Relaxed structures: P42/mnm IrO2(100) on I-42m V3S(100)

3 cells of IrO2(100) on 1 of V3S(100), with [010] along [001]; the film is strained by +1.1% and −1.0% in the plane and −0.2% along its normal. The learned potential PET-MAD placed the film on the substrate, for up to three pairs of terminations. DFT then relaxed up to 6 Å on each side of the interface, with the rest of the substrate held and the rest of the film rigid, and the same atoms of each slab alone.

The interface (18 Ir, 36 O, 12 S and 36 V atoms), relaxed in r2SCAN+rVV10:
102
Lattice="4.5212 0 0 0 9.3823 0 0 0 40.32" pbc="T T F"
S 0.004 4.671 6.568
V 3.448 1.382 6.867
V 1.082 8.015 6.857
V 2.266 4.675 7.357
V 1.091 0.825 7.782
V 3.438 8.558 7.772
S 2.278 2.684 8.511
V 4.52 3.302 8.536
V 0.012 6.075 8.515
S 2.256 6.689 8.481
V 3.458 0.866 9.477
V 1.072 8.505 9.469
V 2.258 4.693 9.858
V 1.189 1.91 10.448
V 3.337 7.456 10.434
S 4.521 4.703 10.489
S 2.263 9.373 11.277
V 3.434 2.835 11.352
V 1.09 6.555 11.361
V 0 0 11.879
V 1.185 3.834 12.358
V 3.336 5.548 12.358
V 2.261 1.335 13.214
S 0 1.987 13.214
S 0 7.396 13.214
V 2.261 8.047 13.214
V 3.336 3.834 14.071
V 1.185 5.548 14.071
V 0 0 14.55
V 1.122 2.797 15.078
V 3.438 6.52 15.089
S 2.252 0.078 15.183
V 1.162 7.533 15.915
S 0.005 4.62 15.951
V 3.383 1.913 16.062
V 2.273 4.664 16.608
V 1.074 0.888 17.03
V 3.416 8.514 16.954
S 2.219 6.719 17.783
V 4.465 6.069 17.851
S 2.3 2.644 17.992
V 0.064 3.32 17.962
V 0.929 8.542 18.61
V 3.553 0.862 18.902
V 2.356 4.734 19.273
S 0.179 4.797 19.72
O 2.135 9.168 19.82
V 3.224 7.626 19.897
V 1.467 1.546 20.226
O 2.35 6.174 20.635
O 2.409 3.238 20.802
Ir 3.732 1.774 21.375
Ir 3.562 4.927 21.653
O 0.709 0.548 21.861
Ir 3.867 8.486 21.881
O 0.091 3.43 22.439
O 4.513 6.554 22.398
O 2.279 8.088 22.931
O 2.444 1.885 23.113
O 2.299 4.972 23.133
Ir 1.458 0.327 23.798
Ir 1.36 6.541 23.84
Ir 1.39 3.408 23.871
O 0.464 8.129 24.63
O 0.507 1.844 24.671
O 0.467 4.984 24.693
O 2.743 6.55 25.238
O 2.711 0.27 25.289
O 2.75 3.413 25.267
Ir 3.648 1.844 26.076
Ir 3.635 4.979 26.081
Ir 3.645 8.102 26.07
O 0.009 0.283 26.918
O 0.009 3.411 26.918
O 0.009 6.538 26.918
O 2.269 1.848 27.468
O 2.269 4.975 27.468
O 2.269 8.103 27.468
Ir 1.38 0.288 28.309
Ir 1.38 3.416 28.309
Ir 1.38 6.543 28.309
O 0.504 1.851 29.179
O 0.504 4.978 29.179
O 0.504 8.106 29.179
O 2.77 0.287 29.688
O 2.77 3.415 29.688
O 2.77 6.542 29.688
Ir 3.646 1.852 30.558
Ir 3.646 4.979 30.558
Ir 3.646 8.107 30.558
O 4.51 0.288 31.441
O 4.51 3.415 31.441
O 4.51 6.543 31.441
O 2.275 1.85 31.933
O 2.275 4.978 31.933
O 2.275 8.105 31.933
Ir 1.353 0.287 32.787
Ir 1.353 3.414 32.787
Ir 1.353 6.542 32.787
O 0.827 1.851 33.806
O 0.827 4.978 33.806
O 0.827 8.106 33.806

The slab of I-42m V3S(100) alone (12 S and 36 V atoms), relaxed in r2SCAN+rVV10:
48
Lattice="4.5212 0 0 0 9.3823 0 0 0 26.88" pbc="T T F"
S 0.004 4.671 6.784
V 3.448 1.382 7.083
V 1.082 8.015 7.074
V 2.266 4.675 7.574
V 1.091 0.825 7.998
V 3.438 8.558 7.989
S 2.278 2.684 8.727
V 0.012 6.075 8.731
S 2.256 6.689 8.697
V 4.52 3.302 8.753
V 3.458 0.866 9.694
V 1.072 8.505 9.686
V 2.258 4.693 10.074
V 1.189 1.91 10.664
S 4.521 4.703 10.705
V 3.337 7.456 10.65
S 2.263 9.373 11.493
V 3.434 2.835 11.569
V 1.09 6.555 11.577
V 0 0 12.095
V 1.185 3.834 12.574
V 3.336 5.548 12.574
V 2.261 1.335 13.431
S 0 1.987 13.431
S 0 7.396 13.431
V 2.261 8.047 13.431
V 3.336 3.834 14.287
V 1.185 5.548 14.287
V 0 0 14.766
V 1.09 2.758 15.311
V 3.471 6.513 15.314
S 2.267 0.127 15.414
V 1.22 7.549 16.107
S 4.495 4.559 16.171
V 3.336 1.988 16.365
V 2.224 4.645 16.837
V 3.5 8.569 17.192
V 1.095 0.873 17.279
S 2.29 6.712 17.935
V 4.516 6.081 17.993
V 0.004 3.348 18.311
S 2.265 2.679 18.403
V 1.121 8.443 18.888
V 3.463 0.76 19
V 2.157 4.848 19.301
V 3.639 7.509 19.724
V 1.036 1.273 19.857
S 4.403 5.091 20.162

The strained slab of P42/mnm IrO2(100) alone (18 Ir and 36 O atoms), relaxed in r2SCAN+rVV10:
54
Lattice="4.5212 0 0 0 9.3823 0 0 0 26.88" pbc="T T F"
O 2.897 0.245 6.94
O 2.897 3.373 6.94
O 2.897 6.5 6.94
Ir 3.611 1.809 7.851
Ir 3.61 4.936 7.851
Ir 3.611 8.064 7.851
O 0.053 0.245 8.655
O 0.053 3.373 8.655
O 0.053 6.5 8.655
O 2.332 1.81 9.294
O 2.332 4.937 9.294
O 2.332 8.064 9.294
Ir 1.381 0.246 10.078
Ir 1.381 3.373 10.078
Ir 1.381 6.501 10.078
O 0.487 1.81 10.926
O 0.487 4.937 10.926
O 0.487 8.064 10.926
O 2.76 0.246 11.484
O 2.76 3.373 11.484
O 2.76 6.501 11.484
Ir 3.643 1.81 12.329
Ir 3.643 4.937 12.329
Ir 3.643 8.064 12.329
O 0.01 0.246 13.168
O 0.01 3.373 13.168
O 0.01 6.501 13.168
O 2.271 1.81 13.718
O 2.271 4.938 13.718
O 2.271 8.065 13.718
Ir 1.382 0.251 14.56
Ir 1.382 3.378 14.56
Ir 1.382 6.505 14.56
O 0.506 1.813 15.43
O 0.506 4.941 15.43
O 0.506 8.068 15.43
O 2.771 0.25 15.939
O 2.771 3.377 15.939
O 2.771 6.505 15.939
Ir 3.647 1.814 16.809
Ir 3.647 4.942 16.809
Ir 3.647 8.069 16.809
O 4.511 0.251 17.692
O 4.511 3.378 17.692
O 4.511 6.505 17.692
O 2.276 1.813 18.184
O 2.276 4.94 18.184
O 2.276 8.068 18.184
Ir 1.354 0.249 19.038
Ir 1.354 3.377 19.038
Ir 1.354 6.504 19.038
O 0.829 1.813 20.057
O 0.829 4.941 20.057
O 0.829 8.068 20.057

The interface (18 Ir, 36 O, 12 S and 36 V atoms), relaxed in r2SCAN+rVV10:
102
Lattice="4.5212 0 0 0 9.3823 0 0 0 40.32" pbc="T T F"
V 0 0.001 6.639
S 2.261 9.378 6.754
V 1.123 2.474 7.335
V 3.398 6.916 7.328
S 0.003 4.7 7.558
V 3.402 1.756 7.944
V 1.116 7.619 7.94
V 2.265 4.687 8.361
V 1.124 0.779 8.957
V 3.396 8.6 8.956
S 2.22 2.736 9.674
V 4.481 3.373 9.703
V 0.04 6.009 9.707
S 2.302 6.64 9.671
V 3.451 0.912 10.596
V 1.072 8.467 10.595
V 2.259 4.687 11.033
V 1.165 1.898 11.591
V 3.355 7.482 11.591
S 0 4.691 11.674
S 2.261 0 12.392
V 3.428 2.813 12.5
V 1.093 6.569 12.5
V 0 0 13.043
V 1.185 3.834 13.522
V 3.336 5.548 13.522
V 2.261 1.335 14.379
S 0 1.987 14.379
S 0 7.396 14.379
V 2.261 8.047 14.379
V 3.326 3.821 15.209
V 1.172 5.498 15.208
V 4.508 0.022 15.724
V 1.108 2.76 16.262
V 3.434 6.512 16.27
S 2.244 0.182 16.391
V 1.187 7.543 16.958
S 4.493 4.595 17.08
V 3.409 1.992 17.33
V 2.218 4.599 17.743
V 3.483 8.582 18.12
V 1.204 0.959 18.344
S 2.414 6.639 18.768
V 4.415 3.276 19.087
V 0.105 5.969 19.069
S 2.148 3.052 19.549
V 0.963 8.294 19.531
V 3.134 0.856 20.012
O 4.412 2.091 20.741
O 4.341 5.198 20.716
O 4.202 8.507 20.875
Ir 0.991 0.547 21.462
Ir 0.879 3.664 21.553
Ir 0.754 6.804 21.588
O 1.835 5.29 22.235
O 1.898 2.12 22.316
O 1.757 8.362 22.407
O 4.022 0.599 23.035
O 4.054 3.735 23.047
O 4.024 6.853 23.108
Ir 3.123 2.156 23.84
Ir 3.066 5.286 23.813
Ir 3.083 8.425 23.851
O 2.17 3.72 24.646
O 2.196 0.608 24.677
O 2.159 6.846 24.658
O 4.425 5.291 25.237
O 4.441 8.43 25.247
O 4.448 2.165 25.253
Ir 0.822 0.605 26.071
Ir 0.816 3.731 26.062
Ir 0.809 6.856 26.065
O 1.702 2.167 26.909
O 1.702 5.295 26.909
O 1.702 8.422 26.909
O 3.962 0.605 27.459
O 3.962 3.732 27.459
O 3.962 6.859 27.459
Ir 3.073 2.172 28.301
Ir 3.073 5.3 28.301
Ir 3.073 8.427 28.301
O 2.197 0.607 29.171
O 2.197 3.735 29.171
O 2.197 6.862 29.171
O 4.463 2.171 29.68
O 4.463 5.299 29.68
O 4.463 8.426 29.68
Ir 0.818 0.608 30.549
Ir 0.818 3.736 30.549
Ir 0.818 6.863 30.549
O 1.681 2.172 31.433
O 1.681 5.299 31.433
O 1.681 8.427 31.433
O 3.968 0.607 31.925
O 3.968 3.734 31.925
O 3.968 6.862 31.925
Ir 3.046 2.171 32.779
Ir 3.046 5.298 32.779
Ir 3.046 8.426 32.779
O 2.52 0.608 33.798
O 2.52 3.735 33.798
O 2.52 6.862 33.798

The interface (18 Ir, 36 O, 12 S and 36 V atoms), relaxed in r2SCAN+rVV10:
102
Lattice="4.5212 0 0 0 9.3823 0 0 0 40.32" pbc="T T F"
V 1.182 3.915 6.629
V 3.349 5.465 6.626
S 4.501 1.897 7.085
S 0.04 7.477 7.095
V 2.226 1.499 7.504
V 2.316 7.888 7.509
V 3.383 3.826 8.127
V 1.152 5.55 8.129
V 4.519 0 8.552
V 3.43 6.644 9.146
S 2.258 0.006 9.246
V 1.099 2.731 9.156
S 0.007 4.694 9.993
V 3.366 1.847 10.135
V 1.157 7.535 10.126
V 2.266 4.689 10.599
V 1.07 0.84 11.111
V 3.448 8.542 11.106
S 2.261 2.704 11.948
V 0 3.356 11.948
V 0 6.027 11.948
S 2.261 6.678 11.948
V 3.446 0.857 12.805
V 1.075 8.526 12.805
V 2.261 4.691 13.284
V 1.167 1.878 13.826
V 3.354 7.504 13.826
S 0 4.691 13.935
S 2.269 0.043 14.633
V 1.109 6.555 14.699
V 3.427 2.792 14.805
V 0.006 0.012 15.333
V 1.145 3.809 15.787
V 3.355 5.556 15.752
V 2.329 8.051 16.497
S 0.035 7.404 16.566
V 2.189 1.307 16.694
S 4.439 1.974 16.774
V 3.224 3.879 17.502
V 1.311 5.686 17.462
V 0.07 9.299 18.113
V 3.352 6.795 18.517
V 0.974 2.876 18.634
S 2.287 8.976 18.618
S 4.499 4.937 19.009
V 3.328 1.649 19.163
V 1.343 7.371 20.175
V 1.669 4.315 20.432
O 3.243 7.189 20.566
O 3.245 1.089 20.878
O 3.294 4.079 21.036
Ir 4.35 8.865 21.343
Ir 4.461 2.564 21.437
Ir 4.349 5.706 21.52
O 0.909 7.301 22.079
O 0.881 0.971 22.155
O 0.936 4.154 22.217
O 3.033 5.714 23.038
O 3.071 8.816 22.987
O 3.126 2.546 23.06
Ir 2.101 0.993 23.737
Ir 2.146 4.121 23.827
Ir 2.106 7.274 23.778
O 1.19 2.556 24.586
O 1.171 5.695 24.593
O 1.157 8.826 24.563
O 3.434 1 25.184
O 3.468 4.126 25.225
O 3.432 7.258 25.206
Ir 4.362 2.558 26.006
Ir 4.359 5.694 26.016
Ir 4.352 8.822 26
O 0.726 1 26.85
O 0.726 4.128 26.85
O 0.726 7.255 26.85
O 2.986 2.565 27.4
O 2.986 5.692 27.4
O 2.986 8.82 27.4
Ir 2.097 1.005 28.241
Ir 2.097 4.133 28.241
Ir 2.097 7.26 28.241
O 1.221 2.568 29.111
O 1.221 5.695 29.111
O 1.221 8.823 29.111
O 3.486 1.004 29.62
O 3.486 4.132 29.62
O 3.486 7.259 29.62
Ir 4.363 2.569 30.49
Ir 4.363 5.696 30.49
Ir 4.363 8.823 30.49
O 0.705 1.005 31.373
O 0.705 4.132 31.373
O 0.705 7.26 31.373
O 2.991 2.567 31.865
O 2.991 5.695 31.865
O 2.991 8.822 31.865
Ir 2.07 1.004 32.72
Ir 2.07 4.131 32.72
Ir 2.07 7.259 32.72
O 1.544 2.568 33.739
O 1.544 5.695 33.739
O 1.544 8.823 33.739
